Relaxed structures from a DFT study of the (11-26) twin boundary in WC-type MoP

They can include metastable forms and reference structures, such as a clean host or a free molecule. Learned potentials proposed many of the starting structures, and made any amorphous part.

One form of the boundary (52 Mo and 52 P atoms), relaxed in r2SCAN:
104
Lattice="5.6036 0 0 0 10.2138 0 0 0 26.9867" pbc="T T T"
P 1.959 3.329 0.232
Mo 2.885 8.444 0.225
P 4.756 4.839 0.715
Mo 0.094 9.951 0.765
P 1.955 6.398 1.25
Mo 2.9 1.297 1.261
Mo 0.084 2.83 1.736
P 4.752 7.92 1.752
Mo 2.906 4.366 2.233
P 1.979 9.485 2.28
P 4.76 0.772 2.768
Mo 0.046 5.855 2.753
Mo 2.897 7.461 3.239
P 1.973 2.348 3.273
P 4.776 3.799 3.826
Mo 0.104 8.957 3.805
P 1.871 5.397 4.212
Mo 2.924 0.307 4.301
Mo 0.14 1.762 4.693
P 4.802 6.944 4.743
Mo 2.902 3.566 5.256
P 1.947 8.566 5.38
P 4.785 9.815 5.922
Mo 5.598 4.831 5.958
Mo 2.877 6.39 6.054
P 2.024 1.59 6.212
P 0.778 6.697 7.253
Mo 5.529 1.284 7.411
P 3.621 4.708 7.543
Mo 2.808 9.938 7.507
P 0.854 3.459 8.085
Mo 5.503 8.673 8.209
P 3.603 1.837 8.722
Mo 2.662 6.869 8.772
Mo 5.481 5.414 9.164
P 0.931 0.291 9.253
P 3.629 8.906 9.639
Mo 2.698 3.851 9.66
Mo 5.509 2.354 10.226
P 0.828 7.455 10.192
Mo 2.756 0.748 10.712
P 3.645 5.879 10.697
P 0.823 4.379 11.185
Mo 5.499 9.473 11.232
P 3.653 2.813 11.713
Mo 2.717 7.937 11.729
P 0.847 1.291 12.215
Mo 5.506 6.404 12.204
Mo 2.708 4.844 12.7
P 3.649 9.946 12.75
Mo 5.52 3.337 13.24
P 0.843 8.436 13.233
Mo 2.718 1.77 13.719
P 3.645 6.884 13.725
P 0.848 5.375 14.209
Mo 5.51 0.263 14.258
P 3.649 3.815 14.743
Mo 2.704 8.917 14.754
P 0.852 2.294 15.246
Mo 5.519 7.383 15.23
Mo 2.698 5.847 15.726
P 3.624 0.728 15.774
Mo 5.557 4.359 16.247
P 0.843 9.442 16.261
Mo 2.707 2.752 16.732
P 3.63 7.866 16.767
Mo 5.499 1.256 17.299
P 0.827 6.415 17.319
P 3.733 4.816 17.705
Mo 2.679 9.907 17.795
P 0.801 3.27 18.237
Mo 5.463 8.452 18.187
Mo 2.701 6.648 18.749
P 3.656 1.648 18.873
P 0.819 0.399 19.416
Mo 2.727 3.823 19.548
Mo 0.006 5.383 19.451
P 3.58 8.624 19.705
P 4.826 3.517 20.746
Mo 0.075 8.93 20.904
Mo 2.796 0.276 21.001
P 1.983 5.506 21.036
P 4.749 6.755 21.578
Mo 0.1 1.541 21.702
P 2 8.377 22.215
Mo 2.942 3.345 22.265
Mo 0.122 4.8 22.657
P 4.672 9.923 22.746
P 1.974 1.308 23.132
Mo 2.906 6.363 23.153
P 4.775 2.759 23.685
Mo 0.095 7.859 23.719
P 1.959 4.335 24.191
Mo 2.848 9.466 24.205
Mo 0.104 0.741 24.726
P 4.781 5.835 24.678
Mo 2.886 2.276 25.222
P 1.95 7.401 25.206
Mo 0.098 3.81 25.697
P 4.756 8.922 25.708
P 1.954 0.268 26.243
Mo 2.896 5.37 26.193
P 4.76 1.778 26.727
Mo 0.083 6.877 26.733

One form of the boundary (46 Mo and 46 P atoms), relaxed in r2SCAN:
92
Lattice="5.6036 0 0 0 10.2138 0 0 0 24.1977" pbc="T T T"
P 0.386 4.447 0.414
Mo 1.359 9.552 0.419
Mo 4.148 0.878 0.888
P 3.206 5.958 0.904
Mo 1.354 2.417 1.397
P 0.416 7.513 1.397
Mo 4.119 3.921 1.926
P 3.239 9.044 1.896
P 0.427 0.39 2.41
Mo 1.318 5.478 2.424
Mo 4.158 6.998 2.902
P 3.235 1.865 2.987
P 0.339 3.398 3.44
Mo 1.336 8.545 3.419
Mo 4.207 10.051 3.861
P 3.195 4.986 3.965
Mo 1.401 1.507 4.435
P 0.426 6.537 4.51
P 3.15 8.074 4.86
Mo 4.046 3.048 4.995
Mo 1.274 4.384 5.364
P 0.517 9.697 5.403
Mo 4.134 6.071 5.873
P 2.207 2.353 6.684
Mo 4.275 8.918 6.694
Mo 1.433 7.556 6.751
P 4.985 4.193 6.909
P 5.128 0.761 7.568
P 2.323 9.519 7.935
Mo 1.515 4.347 8.041
P 5.196 7.717 8.447
Mo 4.156 2.713 8.513
P 2.465 6.387 8.82
Mo 1.428 1.291 8.928
P 5.214 4.784 9.512
Mo 4.24 9.845 9.53
Mo 1.458 8.35 9.941
P 2.381 3.279 10.004
Mo 4.265 6.787 10.448
P 5.174 1.683 10.495
P 2.369 0.175 10.968
Mo 1.472 5.325 11
Mo 4.268 3.736 11.504
P 5.206 8.831 11.489
Mo 1.447 2.215 11.985
P 2.39 7.334 11.982
Mo 4.244 0.662 12.518
P 5.218 5.767 12.512
P 2.398 4.256 13.003
Mo 1.456 9.336 12.987
P 5.188 2.701 13.495
Mo 4.249 7.797 13.496
P 2.364 1.17 13.994
Mo 1.485 6.293 14.025
Mo 4.286 4.736 14.523
P 5.177 9.823 14.509
Mo 1.446 3.216 15
P 2.369 8.349 15.086
Mo 4.268 1.669 15.517
P 5.264 6.815 15.539
Mo 1.397 0.163 15.96
P 2.408 5.228 16.064
Mo 4.202 8.707 16.534
P 5.177 3.676 16.609
P 2.454 2.139 16.959
Mo 1.558 7.166 17.094
P 5.086 0.517 17.502
Mo 4.329 5.83 17.463
Mo 1.47 4.143 17.972
Mo 1.329 1.295 18.793
Mo 4.171 2.657 18.85
P 3.397 7.861 18.783
P 0.619 6.021 19.008
P 0.476 9.453 19.667
P 3.281 0.695 20.034
Mo 4.088 5.867 20.14
P 0.408 2.497 20.546
Mo 1.448 7.501 20.612
P 3.138 3.827 20.919
Mo 4.175 8.923 21.027
Mo 1.364 0.369 21.628
P 0.39 5.43 21.611
Mo 4.146 1.864 22.04
P 3.223 6.935 22.103
Mo 1.339 3.427 22.547
P 0.43 8.531 22.593
Mo 4.132 4.889 23.099
P 3.235 10.039 23.067
P 0.397 1.383 23.588
Mo 1.336 6.478 23.603
P 3.213 2.88 24.081
Mo 4.157 7.999 24.084

One form of the boundary (90 Mo and 90 P atoms), relaxed in r2SCAN:
180
Lattice="11.2072 0 0 0 10.2138 0 0 0 23.4849" pbc="T T T"
P 0.625 4.645 0.391
P 6.216 4.688 0.414
Mo 1.523 9.757 0.445
Mo 7.145 9.763 0.479
Mo 4.343 1.073 0.917
P 3.418 6.202 0.881
Mo 9.97 1.087 0.974
P 9.022 6.185 0.954
Mo 1.548 2.599 1.407
Mo 7.159 2.637 1.447
P 0.61 7.722 1.459
P 6.203 7.753 1.463
Mo 4.361 4.154 1.887
Mo 9.972 4.153 1.945
P 3.38 9.257 1.949
P 9.023 9.266 2.001
Mo 1.547 5.686 2.373
Mo 7.136 5.717 2.434
P 0.594 0.547 2.503
P 6.211 0.587 2.461
P 3.432 2.139 2.931
Mo 4.339 7.257 2.927
P 9.035 2.149 2.978
Mo 9.948 7.227 2.976
P 0.646 3.63 3.419
P 6.226 3.663 3.441
Mo 7.169 8.743 3.492
Mo 1.486 8.755 3.486
Mo 4.337 0.111 3.925
P 3.44 5.219 3.854
Mo 9.951 0.145 4.025
P 9.006 5.19 3.964
Mo 1.541 1.597 4.413
P 0.627 6.669 4.438
Mo 7.166 1.641 4.49
P 6.193 6.699 4.478
Mo 4.388 3.198 4.962
Mo 10.018 3.191 4.981
P 3.273 8.283 4.981
P 9.061 8.291 5.083
Mo 1.641 4.674 5.303
Mo 7.116 4.675 5.42
P 6.264 9.876 5.413
Mo 4.313 6.397 5.91
P 3.384 1.21 5.954
P 9.012 1.242 6.037
Mo 10.033 6.275 5.964
P 0.635 2.068 6.541
Mo 11.06 9.895 6.529
P 6.249 2.679 6.61
Mo 1.377 7.33 6.633
Mo 7.012 7.555 6.561
Mo 4.462 9.364 6.776
P 8.939 4.304 6.888
P 3.428 4.404 6.862
P 2.123 9.387 7.577
Mo 1.152 4.036 7.807
P 7.883 9.387 7.766
Mo 9.824 2.368 8.05
P 10.581 7.7 7.998
Mo 4.112 2.383 8.075
P 4.965 7.404 8.067
Mo 6.765 1.117 8.602
P 2.207 6.159 8.638
P 7.79 6.218 8.55
Mo 1.254 1.048 8.752
P 4.978 4.501 9.21
P 10.56 4.633 9.184
Mo 9.749 9.68 9.186
Mo 3.952 9.607 9.278
P 7.826 3.033 9.578
Mo 6.843 8.178 9.629
P 2.226 3.011 9.69
Mo 1.246 8.181 9.65
P 4.977 1.397 10.132
Mo 9.649 6.638 10.101
P 10.614 1.478 10.176
Mo 4.046 6.554 10.165
Mo 6.868 5.059 10.567
P 7.812 10.199 10.639
Mo 1.25 5.082 10.687
P 2.163 10.186 10.75
Mo 9.664 3.498 11.131
Mo 4.067 3.471 11.172
P 5 8.61 11.184
P 10.607 8.632 11.162
Mo 6.864 1.984 11.641
P 7.783 7.122 11.616
Mo 1.259 2.005 11.716
P 2.164 7.113 11.675
P 10.582 5.569 12.134
Mo 4.062 0.451 12.222
Mo 9.685 0.457 12.187
P 4.991 5.526 12.156
P 7.789 4.011 12.624
P 2.185 4.028 12.697
Mo 1.237 9.127 12.717
Mo 6.865 9.141 12.66
Mo 9.659 7.615 13.15
P 5.005 2.461 13.205
P 10.597 2.492 13.201
Mo 4.049 7.577 13.189
Mo 6.846 6.059 13.63
P 2.184 0.948 13.744
P 7.828 0.957 13.691
Mo 1.236 6.061 13.687
Mo 9.66 4.528 14.116
Mo 4.071 4.496 14.177
P 4.996 9.627 14.203
P 10.613 9.667 14.245
Mo 1.26 2.987 14.718
Mo 6.868 2.957 14.67
P 2.172 8.065 14.72
P 7.775 8.075 14.674
Mo 4.038 1.471 15.235
Mo 9.721 1.458 15.228
P 4.981 6.551 15.184
P 10.561 6.584 15.162
P 7.767 4.994 15.597
P 2.202 5.024 15.707
Mo 6.87 10.102 15.668
Mo 1.256 10.068 15.768
P 5.014 3.515 16.221
P 10.58 3.545 16.18
Mo 4.041 8.573 16.233
Mo 9.666 8.617 16.156
P 7.934 1.931 16.724
Mo 1.189 7.022 16.723
Mo 6.819 7.016 16.704
P 2.146 1.923 16.825
Mo 9.566 5.54 17.045
P 4.943 0.338 17.155
Mo 4.091 5.539 17.162
Mo 6.894 3.817 17.652
Mo 1.174 3.939 17.706
P 7.823 9.004 17.696
P 2.195 8.972 17.78
Mo 0.147 0.319 18.272
Mo 4.196 2.659 18.304
P 10.572 8.146 18.284
Mo 9.831 2.883 18.376
P 4.958 7.535 18.353
Mo 6.745 0.85 18.519
P 7.779 5.81 18.604
P 2.268 5.91 18.631
P 9.085 0.827 19.319
P 3.324 0.827 19.509
Mo 10.055 6.178 19.549
P 0.626 2.514 19.74
P 6.242 2.81 19.81
Mo 1.383 7.845 19.792
Mo 7.096 7.831 19.817
P 3.417 3.995 20.293
Mo 4.443 9.096 20.345
P 9 4.055 20.38
Mo 9.953 9.165 20.494
Mo 1.458 0.534 20.928
P 0.647 5.58 20.926
Mo 7.256 0.607 21.02
P 6.229 5.712 20.952
P 3.381 7.181 21.321
Mo 4.364 2.036 21.372
Mo 9.961 2.033 21.392
P 8.981 7.203 21.432
Mo 1.558 3.576 21.844
Mo 7.161 3.66 21.907
P 0.593 8.736 21.918
P 6.23 8.817 21.874
Mo 4.339 5.154 22.309
P 3.396 0.015 22.381
Mo 9.957 5.132 22.429
P 9.045 0.028 22.493
P 0.6 1.582 22.904
P 6.207 1.604 22.926
Mo 1.544 6.715 22.874
Mo 7.14 6.743 22.914
P 3.424 3.092 23.359
P 9.043 3.101 23.417
Mo 4.343 8.23 23.384
Mo 9.948 8.209 23.458

One form of the boundary (48 Mo and 48 P atoms), relaxed in r2SCAN:
96
Lattice="5.6036 0 0 0 10.2138 0 0 0 24.7627" pbc="T T T"
Mo 3.642 8.415 0.007
P 5.509 4.872 0.489
Mo 0.842 9.971 0.521
Mo 3.622 1.286 1.003
P 2.702 6.378 0.983
Mo 0.843 2.833 1.5
P 5.517 7.941 1.518
Mo 3.62 4.327 1.957
P 2.72 9.447 2.021
P 5.486 0.806 2.542
Mo 0.838 5.93 2.498
Mo 3.643 7.394 3.023
P 2.691 2.297 3.059
P 5.469 3.885 3.479
Mo 0.895 8.973 3.555
P 2.754 5.384 3.945
Mo 3.548 0.248 3.993
Mo 0.81 1.916 4.52
P 5.486 6.968 4.645
Mo 3.668 3.397 4.984
P 2.748 8.122 5.189
Mo 0.865 4.874 5.427
P 5.434 10.165 5.357
Mo 1.936 9.981 6.429
P 2.971 5.059 6.499
P 0.054 3.015 6.667
Mo 4.737 8.504 6.873
P 2.92 1.861 7.211
Mo 1.992 7.022 7.336
P 0.048 0.277 7.911
Mo 4.857 5.354 7.863
Mo 1.907 3.867 8.301
P 2.936 8.992 8.378
Mo 4.763 2.287 8.833
P 0.111 7.404 8.797
P 2.92 5.913 9.314
Mo 1.964 0.823 9.359
P 0.082 4.34 9.836
Mo 4.785 9.434 9.899
P 2.889 2.834 10.338
Mo 1.958 7.94 10.356
P 0.1 1.271 10.873
Mo 4.784 6.393 10.853
Mo 1.96 4.864 11.335
P 2.897 9.979 11.367
Mo 4.764 3.308 11.849
P 0.11 8.416 11.894
P 2.912 6.905 12.344
Mo 1.962 1.799 12.388
Mo 4.762 0.243 12.902
P 0.095 5.342 12.87
P 2.901 3.835 13.364
Mo 1.982 8.928 13.385
P 0.087 2.273 13.899
Mo 4.76 7.381 13.881
Mo 1.984 5.887 14.338
P 2.883 0.767 14.402
Mo 4.766 4.284 14.879
P 0.118 9.408 14.923
Mo 1.961 2.82 15.404
P 2.913 7.917 15.441
Mo 4.709 1.24 15.936
P 0.135 6.329 15.86
P 2.85 4.83 16.326
Mo 2.056 9.966 16.375
Mo 4.794 8.298 16.902
P 0.118 3.246 17.027
Mo 1.935 6.816 17.365
P 2.855 2.092 17.57
P 0.169 0.048 17.738
Mo 4.738 5.339 17.809
Mo 3.667 0.232 18.81
P 2.632 5.155 18.881
P 5.55 7.199 19.049
Mo 0.867 1.71 19.254
P 2.684 8.352 19.592
Mo 3.612 3.191 19.717
Mo 0.746 4.859 20.244
P 5.555 9.937 20.292
Mo 3.697 6.347 20.682
P 2.667 1.222 20.759
P 5.492 2.81 21.178
Mo 0.841 7.927 21.215
P 2.684 4.301 21.696
Mo 3.64 9.391 21.74
P 5.522 5.874 22.217
Mo 0.818 0.78 22.28
Mo 3.645 2.274 22.738
P 2.715 7.38 22.72
Mo 0.82 3.821 23.234
P 5.504 8.942 23.255
P 2.707 0.235 23.749
Mo 3.644 5.349 23.717
Mo 0.84 6.906 24.231
P 5.494 1.798 24.275
P 2.692 3.309 24.725

The cleaved cell (52 Mo and 52 P atoms, net moment 2.2 μB), relaxed in r2SCAN:
104
Lattice="5.6036 0 0 0 10.2138 0 0 0 39.9867" pbc="T T F"
P 4.61 9.544 6.412
P 1.717 7.828 6.945
Mo 4.028 7.241 6.991
Mo 5.375 1.141 7.704
P 3.655 5.015 7.954
Mo 2.848 9.753 8.14
P 0.736 3.375 8.465
Mo 0.012 8.471 8.541
P 3.528 1.847 8.919
Mo 2.715 6.97 9.138
P 0.907 0.3 9.519
Mo 5.441 5.417 9.543
Mo 2.644 3.864 9.942
P 3.671 8.937 10.125
Mo 5.478 2.321 10.543
P 0.81 7.417 10.581
Mo 2.717 0.79 11.051
P 3.633 5.847 11.076
P 0.805 4.343 11.522
Mo 5.518 9.468 11.583
P 3.618 2.817 12.024
Mo 2.695 7.911 12.104
P 0.837 1.305 12.555
Mo 5.492 6.383 12.58
Mo 2.688 4.827 13.054
P 3.622 9.96 13.084
Mo 5.491 3.326 13.577
P 0.821 8.419 13.594
Mo 2.698 1.778 14.069
P 3.63 6.865 14.093
Mo 5.492 0.259 14.595
P 0.828 5.358 14.571
P 3.628 3.805 15.09
Mo 2.689 8.911 15.1
P 0.835 2.288 15.591
Mo 5.497 7.373 15.591
P 3.605 0.724 16.115
Mo 2.68 5.831 16.085
Mo 5.533 4.345 16.6
P 0.824 9.435 16.602
Mo 2.69 2.746 17.084
P 3.609 7.858 17.117
Mo 5.48 1.248 17.645
P 0.805 6.404 17.673
P 3.713 4.807 18.065
Mo 2.66 9.897 18.142
Mo 5.447 8.448 18.536
P 0.784 3.256 18.59
Mo 2.68 6.638 19.103
P 3.638 1.637 19.217
P 0.802 0.387 19.761
Mo 5.591 5.376 19.802
Mo 2.705 3.808 19.903
P 3.561 8.613 20.054
P 4.81 3.508 21.098
Mo 0.057 8.92 21.253
Mo 2.784 0.261 21.353
P 1.966 5.501 21.383
P 4.729 6.746 21.925
Mo 0.08 1.53 22.051
Mo 2.927 3.34 22.616
P 1.984 8.37 22.571
Mo 0.103 4.793 23.006
P 4.655 9.912 23.097
P 1.957 1.296 23.481
Mo 2.889 6.354 23.501
P 4.759 2.75 24.041
Mo 0.08 7.849 24.069
P 1.937 4.325 24.542
Mo 2.834 9.451 24.565
P 4.763 5.825 25.035
Mo 0.086 0.728 25.068
Mo 2.865 2.263 25.564
P 1.939 7.385 25.566
Mo 0.079 3.8 26.049
P 4.749 8.908 26.068
Mo 2.878 5.356 26.542
P 1.928 0.251 26.601
P 4.731 1.751 27.074
Mo 0.081 6.865 27.072
P 1.941 3.302 27.571
Mo 2.882 8.428 27.587
P 4.747 4.848 28.082
Mo 0.065 9.952 28.102
Mo 2.88 1.266 28.587
P 1.954 6.399 28.591
Mo 0.062 2.785 29.043
P 4.765 7.898 29.098
Mo 2.845 4.374 29.552
P 1.935 9.446 29.635
Mo 0.12 5.882 30.089
P 4.74 0.702 30.206
P 1.899 2.304 30.585
Mo 2.905 7.413 30.653
P 4.716 3.86 30.998
Mo 0.105 8.868 31.1
Mo 2.813 0.326 31.603
P 2.042 5.426 31.754
Mo 0.027 1.944 32.03
P 4.764 6.844 32.163
Mo 2.918 3.305 32.447
P 1.955 8.569 32.62
Mo 0.085 4.661 32.897
P 1.819 1.565 33.575

The cleaved cell (52 Mo and 52 P atoms, net moment 2.4 μB), relaxed in r2SCAN:
104
Lattice="5.6036 0 0 0 10.2138 0 0 0 39.9867" pbc="T T F"
P 0.965 9.492 6.123
Mo 5.503 1.209 7.117
P 3.623 5.142 7.455
Mo 2.77 9.991 7.589
P 0.768 3.401 7.903
Mo 5.499 8.525 8.06
P 3.551 1.914 8.376
Mo 2.771 7.05 8.527
P 0.885 0.28 8.977
Mo 5.461 5.423 8.975
Mo 2.659 3.91 9.398
P 3.684 8.996 9.5
P 0.864 7.413 9.891
Mo 5.47 2.358 9.964
P 3.626 5.935 10.443
Mo 2.732 0.834 10.496
P 0.804 4.389 10.946
Mo 5.527 9.488 11.026
P 3.621 2.873 11.457
Mo 2.702 7.983 11.508
P 0.838 1.329 11.975
Mo 5.509 6.447 11.972
Mo 2.69 4.899 12.462
P 3.644 10.009 12.501
Mo 5.501 3.367 12.996
P 0.845 8.465 13.003
Mo 2.706 1.824 13.497
P 3.643 6.929 13.487
Mo 5.505 0.309 14.031
P 0.835 5.417 13.969
P 3.633 3.861 14.498
Mo 2.7 8.968 14.524
P 0.844 2.341 15.013
Mo 5.508 7.43 15.003
P 3.616 0.78 15.537
Mo 2.69 5.894 15.495
Mo 5.542 4.407 16.01
P 0.839 9.492 16.03
Mo 2.701 2.804 16.503
P 3.621 7.917 16.533
Mo 5.493 1.31 17.069
P 0.819 6.465 17.086
P 3.72 4.868 17.478
Mo 2.673 9.958 17.566
P 0.795 3.323 18.003
Mo 5.455 8.507 17.954
Mo 2.691 6.704 18.522
P 3.654 1.699 18.641
P 0.814 0.466 19.193
Mo 0.001 5.436 19.214
Mo 2.717 3.867 19.323
P 3.577 8.677 19.477
P 4.829 3.57 20.51
Mo 0.087 8.974 20.664
Mo 2.803 0.329 20.773
P 1.989 5.573 20.794
P 4.753 6.806 21.346
Mo 0.112 1.597 21.465
Mo 2.952 3.4 22.033
P 2.008 8.43 21.984
Mo 0.13 4.851 22.421
P 4.687 9.975 22.509
P 1.984 1.358 22.901
Mo 2.914 6.417 22.918
P 4.785 2.81 23.454
Mo 0.102 7.911 23.484
P 1.964 4.385 23.957
Mo 2.864 9.514 23.976
P 4.791 5.887 24.449
Mo 0.113 0.787 24.491
Mo 2.899 2.323 24.984
P 1.959 7.448 24.974
Mo 0.104 3.861 25.462
P 4.774 8.968 25.489
P 1.968 0.31 26.017
Mo 2.902 5.416 25.955
P 4.764 1.822 26.5
Mo 0.097 6.931 26.49
P 1.958 3.358 26.984
Mo 2.906 8.474 26.99
P 4.762 4.902 27.486
Mo 0.113 10.006 27.525
Mo 2.898 1.34 28.015
P 1.966 6.436 28.011
Mo 0.101 2.876 28.479
P 4.786 7.98 28.53
Mo 2.88 4.381 28.961
P 1.999 9.496 29.041
P 4.781 0.828 29.544
Mo 0.071 5.941 29.491
Mo 2.937 7.465 30.023
P 1.94 2.306 30.095
P 4.723 3.889 30.487
Mo 0.144 9.017 30.589
Mo 2.945 0.316 31.011
P 1.918 5.387 31.009
Mo 0.032 1.943 31.46
P 4.856 7.021 31.611
Mo 2.908 3.418 31.927
P 2.035 8.508 32.084
Mo 0.033 4.884 32.397
P 4.784 0.035 32.531
Mo 2.904 6.315 32.869
P 1.838 4.385 33.864
